Relaxed structures: R-3m AgInO2(01-12) on Pnma GaO2H(100)

3 cells of AgInO2(01-12) on 5 of GaO2H(100), with [20-2-1] along [02-1]; the film is strained by +1.6% and +1.1% in the plane and −1.4% along its normal. The learned potential PET-MAD placed the film on the substrate, for up to three pairs of terminations. DFT then relaxed up to 6 Å on each side of the interface, with the rest of the substrate held and the rest of the film rigid, and the same atoms of each slab alone.

The interface (27 Ag, 40 Ga, 40 H, 27 In and 134 O atoms), relaxed in r2SCAN+rVV10:
268
Lattice="-5.936 4.4792 0 -2.968 -8.9584 0 0 0 56" pbc="T T F"
O -8.161 -3.882 6.645
O -5.193 -3.882 6.645
O -2.225 -3.882 6.645
O -5.193 0.598 6.645
O -2.225 0.598 6.645
H -8.161 -2.917 6.813
H -5.193 -2.918 6.813
H -2.225 -2.918 6.813
H -5.193 1.562 6.813
H -2.225 1.562 6.813
Ga -6.679 -4.708 7.639
Ga -3.711 -4.708 7.639
Ga -6.679 -0.228 7.639
Ga -3.711 -0.228 7.639
Ga -0.743 -0.229 7.639
O -5.195 -5.916 8.019
O -2.227 -5.916 8.019
O -5.195 -1.436 8.019
O -2.227 -1.436 8.019
O -5.195 3.043 8.019
O -3.712 -8.104 9.195
O -6.68 -3.625 9.195
O -3.712 -3.625 9.195
O -6.68 0.855 9.195
O -3.712 0.855 9.195
Ga -5.196 -6.961 9.639
Ga -8.164 -2.482 9.639
Ga -5.196 -2.482 9.639
Ga -2.228 -2.482 9.639
Ga -5.196 1.997 9.639
H -6.679 -4.894 10.171
H -3.711 -4.894 10.171
H -6.679 -0.415 10.171
H -3.711 -0.415 10.171
H -0.743 -0.415 10.171
O -6.677 -5.842 10.497
O -3.709 -5.842 10.497
O -6.677 -1.363 10.497
O -3.709 -1.363 10.497
O -0.742 -1.363 10.497
O -8.162 -3.127 11.6
O -5.194 -3.127 11.6
O -2.226 -3.127 11.6
O -5.194 1.352 11.6
O -2.226 1.352 11.6
H -8.162 -4.073 11.947
H -5.194 -4.073 11.947
H -2.226 -4.073 11.947
H -5.194 0.406 11.947
H -2.226 0.406 11.947
Ga -3.71 -6.479 12.449
Ga -6.678 -2 12.449
Ga -3.71 -2 12.449
Ga -0.742 -2 12.449
Ga -3.71 2.479 12.449
O -5.194 -5.344 12.941
O -2.226 -5.344 12.941
O -5.194 -0.865 12.941
O -2.226 -0.865 12.941
O -5.194 3.614 12.941
O -3.71 -7.584 14.044
O -6.678 -3.104 14.044
O -3.71 -3.104 14.044
O -6.678 1.375 14.044
O -3.71 1.375 14.044
Ga -8.162 -4.239 14.535
Ga -5.194 -4.239 14.535
Ga -2.226 -4.239 14.535
Ga -5.194 0.24 14.535
Ga -2.226 0.24 14.535
H -3.71 -6.312 15.038
H -6.678 -1.833 15.038
H -3.71 -1.833 15.038
H -0.742 -1.833 15.038
H -3.71 2.646 15.038
O -6.678 -5.367 15.385
O -3.71 -5.367 15.385
O -6.678 -0.887 15.385
O -3.71 -0.887 15.385
O -0.742 -0.887 15.385
O -8.162 -3.592 16.481
O -5.194 -3.592 16.481
O -2.226 -3.592 16.481
O -5.194 0.887 16.481
O -2.226 0.887 16.481
H -5.194 -7.125 16.828
H -8.162 -2.646 16.828
H -5.194 -2.646 16.828
H -2.226 -2.646 16.828
H -5.194 1.833 16.828
Ga -6.678 -4.719 17.331
Ga -3.71 -4.719 17.331
Ga -6.678 -0.24 17.331
Ga -3.71 -0.24 17.331
Ga -0.742 -0.24 17.331
O -5.194 -5.854 17.822
O -2.226 -5.854 17.822
O -5.194 -1.375 17.822
O -2.226 -1.375 17.822
O -5.194 3.105 17.822
O -3.71 -8.094 18.925
O -6.678 -3.614 18.925
O -3.71 -3.614 18.925
O -6.678 0.865 18.925
O -3.71 0.865 18.925
Ga -5.194 -6.959 19.416
Ga -8.162 -2.479 19.416
Ga -5.194 -2.479 19.416
Ga -2.226 -2.479 19.416
Ga -5.194 2 19.416
H -6.678 -4.886 19.919
H -3.71 -4.886 19.919
H -6.678 -0.406 19.919
H -3.71 -0.406 19.919
H -0.742 -0.406 19.919
O -6.678 -5.831 20.266
O -3.71 -5.831 20.266
O -6.678 -1.352 20.266
O -3.71 -1.352 20.266
O -0.742 -1.352 20.266
O -5.195 -3.103 21.35
O -8.165 -3.1 21.371
O -2.22 -3.144 21.38
O -5.198 1.339 21.354
O -2.225 1.365 21.36
H -5.211 -4.058 21.627
H -8.158 -4.045 21.673
H -5.187 0.387 21.681
H -2.209 0.413 21.66
H -2.235 -4.071 21.794
Ga -0.749 -2.051 22.214
Ga -3.701 -2.011 22.209
Ga -6.7 -1.939 22.216
Ga -3.713 2.446 22.206
Ga -3.688 -6.449 22.283
O -5.218 -5.349 22.626
O -2.211 -0.889 22.665
O -5.181 -0.848 22.659
O -5.2 3.574 22.685
O -2.227 -5.306 22.774
O -3.72 -7.647 23.797
O -6.682 -3.09 23.787
O -3.708 -3.012 23.838
O -3.698 1.428 23.843
O -6.657 1.411 23.875
Ga -5.174 -4.224 24.11
Ga -8.19 -4.262 24.179
Ga -5.177 0.227 24.238
Ga -2.242 0.204 24.198
Ga -2.214 -4.198 24.56
H -6.578 -1.732 24.781
H -0.76 -1.702 24.756
H -3.688 -1.624 24.878
H -6.788 -6.048 25.075
O -3.842 -5.153 25.055
O -6.744 -5.073 25.235
O -6.561 -0.819 25.163
O -0.792 -0.802 25.217
O -3.689 -0.674 25.168
H -4.144 -5.425 25.994
O -2.083 -3.535 26.453
O -4.869 2.037 26.937
O -4.683 -5.414 27.344
In -0.933 -1.889 27.321
In -6.776 -5.139 27.512
In -3.878 -3.427 27.55
Ag -6.897 -0.986 27.571
Ag -4.007 0.309 27.672
Ag -3.759 -7.176 27.801
O -5.957 -3.039 27.899
O -2.979 -1.487 28.033
O -5.857 4.414 27.986
O -6.677 2.14 29.503
O -3.657 -3.787 29.644
O -6.642 -5.322 29.66
In -5.771 -3.372 30.096
In -2.775 -1.869 30.13
Ag -5.802 0.338 30.084
In -5.745 4.035 30.116
Ag -2.746 -5.595 30.16
Ag -2.774 1.839 30.2
O -7.834 -2.957 30.663
O -4.881 -1.451 30.665
O -1.864 0.027 30.678
O -5.559 -3.775 32.227
O -2.591 -2.282 32.227
O -5.559 3.69 32.227
Ag -4.657 -5.581 32.792
Ag -1.689 -4.088 32.792
In -7.626 -3.341 32.793
In -4.658 -1.848 32.793
In -1.69 -0.355 32.793
Ag -4.657 1.884 32.792
O -3.757 -7.387 33.359
O -6.725 -1.414 33.359
O -3.757 0.079 33.359
O -7.411 -3.783 34.906
O -4.443 -2.289 34.906
O -1.475 -0.796 34.906
In -3.541 -7.827 35.472
Ag -6.509 -5.588 35.471
Ag -3.541 -4.095 35.471
In -6.509 -1.855 35.472
In -3.541 -0.362 35.472
Ag -6.509 1.877 35.471
O -2.64 -5.901 36.037
O -5.608 0.072 36.037
O -2.64 1.565 36.037
O -3.326 -8.269 37.584
O -6.294 -2.296 37.584
O -3.326 -0.803 37.584
In -2.425 -6.341 38.15
Ag -5.392 -4.102 38.149
Ag -2.424 -2.609 38.149
In -5.393 -0.369 38.15
In -2.425 1.124 38.15
Ag -5.392 3.364 38.149
O -4.492 -5.908 38.715
O -1.524 -4.415 38.715
O -4.492 1.558 38.715
O -8.146 -2.303 40.263
O -5.178 -0.81 40.263
O -2.21 0.683 40.263
In -4.276 -6.348 40.828
Ag -7.244 -4.109 40.827
Ag -4.276 -2.616 40.827
Ag -1.308 -1.123 40.827
In -7.244 -0.376 40.828
In -4.276 1.117 40.828
O -6.343 -5.915 41.394
O -3.375 -4.421 41.394
O -6.343 1.551 41.394
O -4.061 -6.79 42.941
O -7.029 -0.817 42.941
O -4.061 0.676 42.941
Ag -3.159 -8.595 43.506
In -6.128 -6.355 43.507
In -3.16 -4.862 43.507
Ag -6.127 -2.623 43.506
Ag -3.159 -1.13 43.506
In -6.128 1.11 43.507
O -5.227 -4.428 44.072
O -2.259 -2.935 44.072
O -5.227 3.037 44.072
O -2.957 -5.256 45.628
O -5.925 0.717 45.628
O -2.957 2.21 45.628
Ag -7.999 -2.594 46.102
Ag -5.031 -1.101 46.102
Ag -2.063 0.392 46.102
In -5.023 -4.842 46.193
In -2.055 -3.349 46.193
In -5.023 2.623 46.193
O -7.105 -4.398 46.637
O -4.137 -2.905 46.637
O -1.169 -1.412 46.637
O -4.877 -5.135 48.368
O -1.909 -3.642 48.368
O -4.877 2.33 48.368
Ag -3.952 -7.012 48.721
Ag -6.92 -1.04 48.721
Ag -3.952 0.453 48.721
In -7.006 -4.59 48.771
In -4.038 -3.097 48.771
In -1.07 -1.604 48.771
O -3.062 -8.803 49.35
O -6.03 -2.83 49.35
O -3.062 -1.337 49.35

The strained slab of R-3m AgInO2(01-12) alone (27 Ag, 27 In and 54 O atoms), relaxed in r2SCAN+rVV10:
108
Lattice="-5.936 4.4792 0 -2.968 -8.9584 0 0 0 35.84" pbc="T T F"
O -4.736 -5.395 6.731
O -1.768 -3.903 6.73
O -4.736 2.07 6.731
In -6.731 -5.124 7.298
In -3.762 -3.631 7.297
In -0.795 -2.138 7.297
Ag -3.851 -7.185 7.36
Ag -6.818 -1.213 7.36
Ag -3.85 0.281 7.36
O -5.892 -3.089 7.698
O -2.925 -1.594 7.698
O -5.893 4.377 7.698
O -6.63 -5.321 9.424
O -3.663 -3.828 9.424
O -6.631 2.145 9.424
In -5.744 -3.384 9.878
In -2.776 -1.891 9.877
In -5.744 4.081 9.878
Ag -2.773 -5.63 9.964
Ag -5.741 0.342 9.964
Ag -2.772 1.835 9.964
O -7.814 -2.966 10.434
O -4.846 -1.473 10.434
O -1.877 0.02 10.434
O -5.545 -3.79 11.997
O -2.578 -2.296 11.997
O -5.545 3.676 11.997
Ag -4.643 -5.595 12.562
Ag -1.675 -4.102 12.562
In -7.612 -3.355 12.563
In -4.644 -1.862 12.563
In -1.676 -0.369 12.563
Ag -4.643 1.87 12.562
O -3.743 -7.401 13.129
O -6.711 -1.428 13.129
O -3.743 0.065 13.129
O -7.397 -3.797 14.676
O -4.429 -2.303 14.676
O -1.461 -0.81 14.676
In -3.527 -7.842 15.242
Ag -6.495 -5.602 15.241
Ag -3.527 -4.109 15.241
In -6.495 -1.869 15.242
In -3.527 -0.376 15.242
Ag -6.495 1.863 15.241
O -2.626 -5.915 15.807
O -5.594 0.058 15.807
O -2.626 1.551 15.807
O -3.313 -8.283 17.354
O -6.281 -2.31 17.354
O -3.313 -0.817 17.354
In -2.411 -6.356 17.92
Ag -5.378 -4.116 17.919
Ag -2.41 -2.623 17.919
In -5.379 -0.383 17.92
In -2.411 1.11 17.92
Ag -5.378 3.349 17.919
O -4.478 -5.922 18.485
O -1.51 -4.429 18.485
O -4.478 1.544 18.485
O -8.132 -2.317 20.032
O -5.164 -0.824 20.032
O -2.196 0.669 20.032
In -4.263 -6.362 20.598
Ag -7.23 -4.123 20.597
Ag -4.262 -2.63 20.597
Ag -1.294 -1.137 20.597
In -7.231 -0.39 20.598
In -4.263 1.103 20.598
O -6.329 -5.929 21.164
O -3.361 -4.436 21.164
O -6.329 1.537 21.164
O -4.048 -6.804 22.711
O -7.016 -0.831 22.711
O -4.048 0.662 22.711
Ag -3.145 -8.609 23.276
In -6.114 -6.369 23.277
In -3.146 -4.876 23.277
Ag -6.113 -2.637 23.276
Ag -3.145 -1.144 23.276
In -6.114 1.096 23.277
O -5.213 -4.442 23.842
O -2.245 -2.949 23.842
O -5.213 3.023 23.842
O -2.943 -5.27 25.398
O -5.911 0.703 25.398
O -2.943 2.196 25.398
Ag -7.985 -2.608 25.872
Ag -5.017 -1.115 25.872
Ag -2.049 0.378 25.872
In -5.009 -4.856 25.963
In -2.041 -3.363 25.963
In -5.009 2.609 25.963
O -7.091 -4.412 26.407
O -4.123 -2.919 26.407
O -1.155 -1.426 26.407
O -4.863 -5.149 28.138
O -1.895 -3.656 28.138
O -4.863 2.316 28.138
Ag -3.938 -7.026 28.491
In -6.992 -4.604 28.541
In -4.024 -3.111 28.541
In -1.056 -1.618 28.541
Ag -6.906 -1.054 28.491
Ag -3.938 0.439 28.491
O -3.048 -8.817 29.12
O -6.016 -2.844 29.12
O -3.048 -1.351 29.12
